Relaxed surfaces of Ba3Nb2O7 (I4/mmm)

Miller indices refer to the conventional cell with roughly a = 4.2 Å, c = 21.8 Å. A slab's termination, or an adsorbate's site, needn't be the most stable one. Unless it was free, the lattice is the bulk crystal's, which may come from another functional.

A (001) slab with O added as an adsorbate (6 Ba, 4 Nb and 15 O atoms), relaxed in RPBE with the first 14 atoms held:
25
Lattice="4.1504 4.1504 0 -4.1504 4.1504 0 0 0 24.1607" pbc="T T F"
O 0 0 6.71
O 0 4.15 6.71
Ba -2.075 2.075 6.757
Ba 2.075 2.075 6.757
Nb 0 0 8.721
O 0 2.075 8.73
O -2.075 4.15 8.73
Nb 0 4.15 8.721
O 2.075 4.15 8.73
O 0 6.226 8.73
O 0 0 10.83
Ba -2.075 2.075 10.83
Ba 2.075 2.075 10.83
O 0 4.15 10.83
O -0.036 2.057 12.833
O 2.073 4.209 12.804
O 0.041 6.207 12.833
O -2.079 4.184 12.862
Nb -0.005 0.087 13.033
Nb 0.023 4.237 13.033
O 0.082 4.062 14.873
O -0.083 8.211 14.872
Ba -2.071 2.32 15.206
Ba 2.078 3.094 16.663
O 2.078 5.206 17.212

A (001) slab with CO added as an adsorbate (6 Ba, 1 C, 4 Nb and 15 O atoms), relaxed in RPBE with the first 14 atoms held:
26
Lattice="4.1504 4.1504 0 -4.1504 4.1504 0 0 0 24.1607" pbc="T T F"
O 0 0 6.71
O 0 4.15 6.71
Ba -2.075 2.075 6.757
Ba 2.075 2.075 6.757
Nb 0 0 8.721
O 0 2.075 8.73
O -2.075 4.15 8.73
Nb 0 4.15 8.721
O 2.075 4.15 8.73
O 0 6.226 8.73
O 0 0 10.83
Ba -2.075 2.075 10.83
Ba 2.075 2.075 10.83
O 0 4.15 10.83
Nb 0.001 0 12.943
O -0.004 2.075 12.923
O -2.074 4.145 12.927
Nb 0.001 4.15 12.943
O 2.076 4.155 12.925
O 0.006 6.225 12.929
O 0.001 0.005 14.936
Ba -2.073 2.074 14.923
O 0.005 4.144 14.936
Ba 2.075 2.075 14.985
C -1.963 6.182 18.144
O -1.919 6.165 19.299

A (001) slab with CO added as an adsorbate (6 Ba, 1 C, 4 Nb and 15 O atoms), relaxed in RPBE with the first 14 atoms held:
26
Lattice="4.1504 4.1504 0 -4.1504 4.1504 0 0 0 24.1607" pbc="T T F"
O 0 0 6.71
O 0 4.15 6.71
Ba -2.075 2.075 6.757
Ba 2.075 2.075 6.757
Nb 0 0 8.721
O 0 2.075 8.73
O -2.075 4.15 8.73
Nb 0 4.15 8.721
O 2.075 4.15 8.73
O 0 6.226 8.73
O 0 0 10.83
Ba -2.075 2.075 10.83
Ba 2.075 2.075 10.83
O 0 4.15 10.83
O 0 2.075 12.926
Nb 0.015 4.15 12.945
O 2.075 4.15 12.864
Nb 4.136 4.15 12.945
O 0 6.226 12.926
O -2.075 4.15 12.976
O 0.115 4.15 14.926
O 4.035 4.15 14.926
Ba -2.075 2.083 14.971
Ba -2.075 6.218 14.971
C -2.075 4.15 17.674
O -2.075 4.15 18.835

A (314) slab (27 Ba, 18 Nb and 63 O atoms), relaxed in r2SCAN:
108
Lattice="11.2085 0 0 1.4946 12.8564 0 0 0 27.7896" pbc="T T F"
O 7.998 0.056 7.393
Nb 10.208 11.675 8.502
Ba 4.523 8.452 8.616
O 12.07 11.669 8.845
O 1.733 0.354 8.895
Ba 7.009 1.953 8.902
Ba 11.146 5.324 8.937
O 2.418 6.704 8.876
O 9.435 9.948 8.922
O 9.049 3.494 9.14
O 7.133 8.296 9.327
Nb 2.897 11.504 9.417
Nb 9.005 8.094 9.667
O 4.698 10.882 9.802
Ba 3.821 4.792 9.882
Ba 10.657 1.483 10.043
O 1.558 3.288 10.04
O 2.378 9.419 9.989
O 11.188 7.779 10.124
O 9.653 12.522 10.177
O 8.821 6.162 10.289
O 6.5 4.368 10.521
Nb 1.909 7.607 10.513
Ba 7.267 10.87 10.465
Nb 8.453 4.252 10.831
Ba 3.14 1.059 11.036
O 3.986 7.347 11.078
O 1.574 5.736 11.336
O 2.325 11.99 11.254
Ba 11.264 10.362 11.421
O 8.129 2.299 11.458
O 10.452 4.066 11.46
O 8.937 8.736 11.54
O 5.749 0.617 11.582
Ba 6.547 6.994 11.726
Nb 1.23 3.8 11.877
Nb 7.746 0.406 12.086
O 3.246 3.594 12.311
Ba 3.858 9.907 12.343
O 0.87 1.862 12.436
O 1.599 8.288 12.503
O 9.721 0.173 12.588
Ba 10.45 6.603 12.664
O 8.862 11.349 12.728
O 8.104 4.901 12.814
Ba 5.863 3.207 12.923
O 6.489 9.689 12.881
Nb 1.991 12.801 13.108
Nb 8.482 9.443 13.386
Ba 3.114 6.167 13.598
O 4.006 12.605 13.552
O 0.872 4.446 13.815
O 1.629 10.891 13.767
Ba 9.714 2.78 13.895
O 10.461 9.208 13.895
O 7.348 1.114 13.974
O 8.085 7.525 14.023
O 5.708 5.811 14.238
Ba 6.599 12.249 14.192
Nb 1.232 8.973 14.404
Nb 7.723 5.615 14.682
Ba 2.356 2.352 14.866
O 3.224 8.727 14.909
O 0.115 0.658 14.976
O 0.852 7.067 15.061
Ba 10.473 11.813 15.126
O 9.707 5.387 15.201
O 8.115 10.128 15.286
O 7.349 3.697 15.354
Ba 5.856 8.509 15.447
O 4.974 1.966 15.478
Nb 11.682 5.154 15.704
Nb 6.99 1.76 15.913
Ba 3.167 11.422 16.064
O 2.47 4.943 16.207
O 8.976 1.493 16.329
O 11.299 3.261 16.332
O 11.986 9.68 16.25
Ba 9.658 8.054 16.369
O 7.389 6.426 16.536
O 8.14 12.68 16.453
O 5.728 11.069 16.712
Ba 5.08 4.501 16.753
Nb 10.975 1.307 16.959
O 1.72 1.192 17.268
Ba 2.447 7.546 17.325
Nb 7.804 10.809 17.276
O 12.101 12.254 17.5
O 11.27 5.894 17.612
O 6.661 2.272 17.749
Ba 8.77 4.076 17.746
O 9.735 10.637 17.665
O 7.336 8.997 17.8
Ba 4.399 0.768 17.907
O 5.016 7.534 17.987
Nb 11.917 10.322 18.122
Nb 6.817 6.912 18.372
O 2.58 10.12 18.462
O 10.379 2.065 18.65
Ba 8.281 0.236 18.852
Ba 1.21 3.607 18.888
O 6.486 5.205 18.894
O 8.852 6.747 18.945
O 11.488 8.468 18.868
O 7.296 11.712 18.913
Ba 5.191 9.964 19.174
Nb 10.715 6.741 19.287
O 11.43 5.504 20.397

A (101) slab (18 Ba, 12 Nb and 42 O atoms), relaxed in r2SCAN:
72
Lattice="8.1859 0 0 -2.0465 11.0201 0 0 0 27.8652" pbc="T T F"
Ba 6.129 10.918 8.116
O 1.936 2.181 8.368
O 6.252 2.175 8.368
Ba 4.095 3.803 8.674
Ba -0.001 3.921 8.772
O 4.093 6.504 9.345
O 0.001 6.528 9.374
O 6.14 8.533 9.535
Nb 0.03 8.433 9.63
Nb 4.063 8.409 9.613
O 2.048 8.494 9.586
O -0.038 10.586 9.86
O 4.132 10.585 9.866
Nb 2.067 1.563 10.186
Nb 6.117 1.559 10.187
O -0.001 1.569 10.285
O 4.093 1.619 10.265
O 2.048 3.651 10.684
O 6.136 3.653 10.682
Ba 2.056 6.242 11.241
Ba 6.133 6.257 11.228
O -0.035 8.321 11.592
O 4.129 8.31 11.586
Ba 2.051 10.241 11.832
Ba 6.137 10.239 11.937
O 2.049 1.221 12.254
O 6.136 1.222 12.256
Ba -0.001 3.155 12.634
Ba 4.094 3.161 12.634
O 0.005 5.837 13.196
O 4.089 5.837 13.202
Nb -0.005 7.864 13.591
O 2.047 7.86 13.575
Nb 4.098 7.864 13.588
O 6.139 7.854 13.601
O 0 9.88 13.933
O 4.093 9.88 13.933
O -0.001 0.88 14.29
Nb 2.051 0.876 14.275
O 4.093 0.886 14.264
Nb 6.134 0.876 14.278
O 2.042 2.903 14.669
O 6.143 2.903 14.663
Ba 2.048 5.584 15.231
Ba 6.139 5.579 15.231
O -0.003 7.519 15.611
O 4.096 7.518 15.609
Ba 2.049 9.52 15.929
Ba 6.135 9.519 16.033
O 2.082 0.419 16.273
O 6.104 0.43 16.279
Ba -0.009 2.498 16.625
Ba 4.099 2.483 16.638
O -0.002 5.089 17.181
O 4.096 5.087 17.183
O 6.139 7.121 17.6
O 2.047 7.17 17.58
Nb -0.021 7.177 17.679
Nb 4.116 7.181 17.678
O 0.038 9.174 18.005
O 4.054 9.175 17.999
Nb 2.016 0.307 18.236
O -0.001 0.245 18.279
O 4.092 0.207 18.33
Nb 6.169 0.331 18.253
O 2.045 2.212 18.491
O 6.14 2.236 18.52
Ba 2.048 4.819 19.093
Ba 6.138 4.936 19.192
O 0.111 6.559 19.497
O 3.98 6.565 19.497
Ba 2.057 8.842 19.749

A (103) slab (18 Ba, 12 Nb and 42 O atoms), relaxed in r2SCAN:
72
Lattice="4.0929 0 0 0 24.8955 0 0 0 26.4814" pbc="T T F"
Ba 0 2.014 7.706
O 0 9.886 7.87
Ba 2.046 14.235 8.178
O 0 6.688 8.633
O 2.046 1.153 8.748
Ba 2.046 8.329 8.993
Nb 0 11.304 8.982
O 2.046 11.527 9.017
O 2.046 19.239 8.952
O 0 24.175 9.302
O 0 13.357 9.389
Nb 2.046 24.197 9.351
O 0 3.785 9.506
O 2.046 16.236 9.748
Ba 0 20.832 9.697
Nb 0 5.651 10.136
O 2.046 5.637 10.321
Nb 2.046 18.094 10.371
O 0 18.074 10.585
O 0 10.401 10.699
O 2.046 22.691 10.69
Ba 2.046 2.958 11.019
O 0 7.477 11.278
Ba 0 15.454 11.328
O 2.046 19.863 11.556
Ba 2.046 11.853 11.755
Ba 0 24.203 11.98
O 0 4.684 12.147
Nb 0 9.146 12.361
O 2.046 9.194 12.38
O 2.046 17.094 12.409
Nb 2.046 21.547 12.621
O 0 21.56 12.583
O 0 1.893 12.916
Ba 2.046 6.416 13.07
O 2.046 14.241 13.069
O 0 10.99 13.412
Ba 0 18.815 13.412
O 2.046 23.338 13.566
Nb 0 3.684 13.86
O 2.046 3.671 13.898
O 0 8.137 14.073
O 0 16.037 14.101
Nb 2.046 16.085 14.121
O 2.046 20.547 14.334
Ba 2.046 1.028 14.502
Ba 0 13.378 14.726
O 0 5.368 14.926
Ba 2.046 9.777 15.153
O 2.046 17.754 15.203
Ba 0 22.273 15.463
O 0 2.54 15.792
O 2.046 14.83 15.782
O 2.046 7.157 15.896
Nb 0 7.137 16.11
O 0 19.594 16.16
Nb 2.046 19.58 16.346
O 0 8.995 16.733
Ba 2.046 4.399 16.784
O 2.046 21.447 16.976
Nb 0 1.034 17.131
O 2.046 11.874 17.093
O 2.046 1.056 17.179
O 0 5.992 17.53
O 0 13.704 17.464
Nb 2.046 13.927 17.499
Ba 0 16.902 17.488
O 0 24.078 17.733
O 2.046 18.543 17.848
Ba 0 10.996 18.303
O 2.046 15.345 18.611
Ba 2.046 23.217 18.775

A (312) slab (24 Ba, 16 Nb and 56 O atoms), relaxed in r2SCAN:
96
Lattice="11.2085 0 0 -2.9892 12.5931 0 0 0 26.5695" pbc="T T F"
Ba 4.035 0.788 8.002
O 8.149 3.697 8.038
O -0.422 10.795 8.487
O 6.475 1.536 8.575
O 1.619 0.689 8.732
Nb 8.375 2.01 8.742
Ba 8.859 8.824 8.881
O 10.443 2.36 8.954
Nb 1.198 2.484 9.205
O 8.789 0.045 9.264
O 3.124 2.994 9.271
O 7.416 6.436 9.318
Ba 1.61 9.615 9.337
Ba 5.903 4.129 9.468
O 0.053 7.393 9.675
O 4.169 10.358 9.807
Ba 9.653 4.982 9.923
Nb 6.031 10.828 9.941
O 8.205 11.184 10.022
Nb -1.081 11.69 10.089
O 0.935 12.313 10.392
O 6.546 8.88 10.528
O 8.114 2.524 10.568
Ba 2.367 5.837 10.595
O 0.842 3.652 10.794
Ba 6.513 0.225 10.967
O 4.975 6.418 11.025
Nb 6.892 6.982 11.038
O -0.655 9.858 10.96
Ba 10.38 1.075 11.449
O 8.92 7.492 11.37
Nb -0.285 7.899 11.54
O 7.34 5.068 11.771
O 1.734 8.385 11.763
O 5.933 11.342 11.841
Ba 3.174 2.068 11.89
O -1.396 12.323 12.124
O 5.727 2.72 12.195
O 0.098 6.03 12.173
Ba 4.34 8.968 12.212
Nb 7.717 3.185 12.489
O 9.699 3.642 12.612
Ba 8.234 9.917 12.661
Nb 0.475 4.126 12.825
O 2.504 4.63 13.029
O 8.079 1.254 13.132
O 6.607 7.565 13.093
Ba 0.83 10.862 13.068
O 0.888 2.204 13.438
Ba 5.147 5.189 13.501
O -0.629 8.487 13.476
O 3.473 11.421 13.541
Nb 5.502 11.926 13.745
Ba 8.952 6.135 13.909
O 7.487 12.409 13.958
Nb 1.25 0.274 14.081
O 3.239 0.738 14.374
O 7.373 3.729 14.446
Ba 1.638 7.083 14.357
O 5.879 10.022 14.397
Ba 5.792 1.391 14.68
O 0.045 4.71 14.728
O 4.243 7.667 14.807
O -1.362 10.984 14.798
Nb 6.262 8.152 15.029
Ba 9.796 2.384 15.12
O 8.266 8.56 15.2
Nb -0.914 9.07 15.531
O 1.002 9.634 15.544
Ba 2.453 3.234 15.602
O 6.632 6.194 15.61
O 5.136 12.4 15.776
O 0.853 0.935 16.001
O -0.569 7.172 16.041
Ba 3.61 10.215 15.974
O 5.042 3.739 16.178
Nb 7.058 4.362 16.48
O 8.98 4.867 16.548
Nb -0.053 5.223 16.628
Ba 7.533 11.07 16.647
O 1.808 5.693 16.762
O 5.925 8.658 16.894
Ba 0.074 11.922 17.101
Ba 4.367 6.437 17.232
O 5.842 0.464 17.298
O 0.177 3.414 17.305
O -1.438 9.616 17.251
Nb 7.769 0.975 17.364
O 9.732 1.099 17.616
Ba 8.327 7.228 17.688
Nb 0.591 1.449 17.827
O 7.348 2.77 17.838
O 2.492 1.923 17.994
O 6.399 5.257 18.083
O -2.171 12.354 18.531
Ba 4.932 2.67 18.568

A (211) slab (18 Ba, 12 Nb and 42 O atoms), relaxed in r2SCAN with the first 26 atoms held:
72
Lattice="9.1521 0 0 2.7456 10.867 0 0 0 26.5702" pbc="T T F"
O 6.406 2.358 11.375
Ba 1.83 0.308 11.548
O 9.152 9.126 11.721
Ba 4.576 7.169 11.886
O 4.576 4.497 12.112
Nb 4.576 2.436 12.286
O 9.152 2.435 12.287
O 4.576 0.385 12.46
O 2.746 9.203 12.633
Nb 7.322 9.202 12.633
O 7.322 7.14 12.807
Ba 7.322 4.469 13.033
O 2.746 2.512 13.199
Ba 7.322 0.462 13.372
O 5.491 9.28 13.545
Ba 10.067 7.323 13.71
O 10.067 4.652 13.936
Nb 0.915 2.59 14.11
O 5.491 2.589 14.11
O 0.915 0.54 14.284
Nb 3.661 9.356 14.457
O 8.237 9.357 14.457
O 3.661 7.294 14.631
Ba 3.661 4.623 14.857
O 8.237 2.666 15.022
Ba 3.661 0.617 15.196
Ba 9.135 0.052 8.021
O 7.221 8.796 8.155
Ba 2.874 6.908 8.341
O 3.001 4.213 8.6
O 7.222 2.025 8.765
O 2.613 0.074 8.856
Nb 2.637 2.389 8.856
Nb 5.589 8.963 8.943
O 10.173 8.96 9.012
Ba 5.608 4.235 9.334
O 5.362 6.898 9.271
O 0.818 2.201 9.43
Ba 5.504 0.092 9.545
Ba 8.236 7.11 9.934
O 3.616 9.012 9.948
O 3.789 2.187 10.386
Nb 8.147 2.351 10.39
O 8.167 4.351 10.386
O 8.254 0.24 10.656
Nb 10.99 9.058 10.771
O 1.843 7.014 10.914
O 6.322 9.065 10.863
Ba 1.764 4.366 11.271
O 10.962 9.403 15.271
Ba 6.477 7.453 15.487
O 6.306 4.79 15.778
O 1.883 2.766 15.896
Nb 6.398 2.7 16.005
O 6.472 0.673 16.056
O 9.209 7.458 16.311
O 4.501 9.545 16.307
Nb 9.261 9.454 16.391
O 4.601 2.721 16.831
Ba 9.196 4.717 16.795
O 7.434 9.558 17.231
Ba 2.725 7.53 17.339
Ba 8.971 0.891 17.354
O 2.944 4.907 17.441
O 7.305 3.047 17.64
Nb 2.65 2.731 17.715
O 2.666 0.742 17.891
Nb 5.661 9.549 17.897
O 10.357 9.59 17.887
O 5.245 7.737 18.274
Ba 5.347 4.816 18.369
O 1.101 3.036 18.614

A (111) slab (24 Ba, 16 Nb and 56 O atoms), relaxed in r2SCAN:
96
Lattice="5.7883 0 0 -2.8941 21.8493 0 0 0 26.9335" pbc="T T F"
Ba 2.894 6.75 7.78
O 0 6.942 7.788
Ba 2.894 10.91 7.943
Nb 0 8.787 8.183
O 0 10.857 8.301
O -1.449 19.631 8.428
O 1.449 19.631 8.428
Nb 0 12.908 8.794
O 1.447 1.931 9.033
O 4.341 1.931 9.033
O 0 14.83 8.963
Ba 2.894 14.968 9.042
Ba 0 17.691 9.234
O 1.519 8.703 9.389
O 4.269 8.703 9.389
Nb 2.894 19.512 9.516
Ba 0 21.594 9.477
O 2.894 17.483 9.622
O -1.511 12.562 9.957
O 1.511 12.562 9.957
Nb 0 1.734 10.11
O 2.894 21.495 10.112
O 2.894 6.347 10.407
Ba 2.894 3.511 10.45
Ba 0 6.304 10.656
O 0 3.627 10.798
Nb 2.894 8.378 10.849
Ba 0 10.38 11.226
O 2.894 10.377 11.208
O -1.424 19.269 11.233
O 1.424 19.269 11.233
Nb 2.894 12.405 11.442
O 2.894 14.468 11.67
O 1.468 1.443 11.827
O 4.32 1.443 11.827
Ba 0 14.363 11.858
O 1.422 8.108 12.286
O 4.367 8.108 12.286
O 0 17.034 12.307
Ba 2.894 17.187 12.267
Nb 0 19.061 12.548
Ba 2.894 21.104 12.801
O -1.425 12.221 12.897
O 1.425 12.221 12.897
O 0 21.072 12.977
Nb 2.894 1.28 13.157
Ba 0 3.174 13.384
O 2.894 3.275 13.448
O 0 5.925 13.485
Ba 2.894 6.025 13.549
Nb 0 7.919 13.776
O 0 9.977 13.957
O -1.425 18.827 14.037
O 1.425 18.827 14.037
Ba 2.894 9.944 14.133
Nb 0 11.988 14.386
O 1.472 1.091 14.648
O 4.316 1.091 14.648
O 0 14.015 14.627
Ba 2.894 13.862 14.666
O 1.426 7.757 15.106
O 4.362 7.757 15.106
Ba 0 16.686 15.076
O 2.894 16.581 15.263
Nb 2.894 18.644 15.491
O -1.424 11.78 15.7
O 1.424 11.78 15.7
Ba 0 20.669 15.708
O 2.894 20.672 15.726
Nb 0 0.821 16.084
O 2.894 5.573 16.135
Ba 2.894 2.896 16.277
O 0 2.853 16.526
Ba 0 5.688 16.483
Nb 2.894 7.466 16.824
O 2.894 9.553 16.822
O -1.511 18.487 16.977
O 1.511 18.487 16.977
O 2.894 13.565 17.312
Nb 2.894 11.536 17.418
O 1.375 0.496 17.544
O 4.413 0.496 17.544
Ba 0 9.455 17.457
Ba 0 13.358 17.7
O 1.447 7.269 17.9
O 4.341 7.269 17.9
Ba 2.894 16.081 17.892
O 0 16.218 17.971
Nb 0 18.141 18.14
O -1.449 11.418 18.506
O 1.449 11.418 18.506
O 0 20.192 18.632
Nb 2.894 0.412 18.751
Ba 2.894 20.139 18.99
O 2.894 2.258 19.145
Ba 0 2.45 19.154

A (211) slab (18 Ba, 12 Nb and 42 O atoms), relaxed in r2SCAN with the first 26 atoms held:
72
Lattice="9.1521 0 0 2.7456 10.867 0 0 0 26.5781" pbc="T T F"
Ba 1.83 4.315 11.382
O 6.406 2.358 11.548
Ba 1.83 0.308 11.721
O 9.152 9.126 11.894
Ba 4.576 7.169 12.06
O 4.576 4.497 12.285
Nb 4.576 2.436 12.46
O 9.152 2.435 12.46
O 4.576 0.385 12.633
O 2.746 9.203 12.806
Nb 7.322 9.202 12.806
O 7.322 7.14 12.981
Ba 7.322 4.469 13.206
O 2.746 2.512 13.372
Ba 7.322 0.462 13.545
O 5.491 9.28 13.718
Ba 10.067 7.323 13.884
O 10.067 4.652 14.109
Nb 0.915 2.59 14.284
O 5.491 2.589 14.284
O 0.915 0.54 14.457
Nb 3.661 9.356 14.63
O 8.237 9.357 14.63
O 3.661 7.294 14.804
Ba 3.661 4.623 15.03
O 8.237 2.666 15.196
O 4.419 2.037 7.965
Ba 0.077 0.142 8.211
O 7.221 8.757 8.325
Ba 2.813 6.878 8.535
O 7.357 2.023 8.932
Nb 2.865 2.279 8.868
O 2.829 4.21 8.865
O 2.628 0.03 9.01
Nb 5.6 8.907 9.131
O 10.16 8.93 9.188
Ba 5.591 4.1 9.353
O 5.315 6.89 9.407
Ba 5.532 0.146 9.591
O 0.889 2.201 9.769
Ba 8.244 7.106 10.13
O 3.601 8.998 10.117
Nb 8.236 2.381 10.568
O 8.171 4.339 10.574
O 3.615 2.178 10.689
O 8.26 0.232 10.838
Nb 10.983 9.064 10.932
O 6.309 9.056 11.045
O 1.831 7.019 11.092
Ba 3.737 0.556 15.227
O 10.971 9.423 15.438
Ba 6.498 7.458 15.658
O 6.257 4.772 16.081
O 1.801 2.755 16.192
O 6.478 0.69 16.276
Nb 6.49 2.698 16.281
O 9.253 7.447 16.493
O 4.449 9.542 16.508
Nb 9.296 9.469 16.595
Ba 9.294 4.753 16.804
Ba 9.133 0.821 17.347
Ba 2.781 7.54 17.504
O 7.512 9.56 17.475
Nb 3.187 2.699 17.676
O 3.123 4.704 17.715
O 7.651 3.107 17.774
O 2.758 0.77 17.917
O 5.055 2.674 17.917
Nb 5.701 9.55 18.025
O 10.446 9.57 18.045
O 5.342 7.69 18.313
Ba 5.663 4.988 18.66
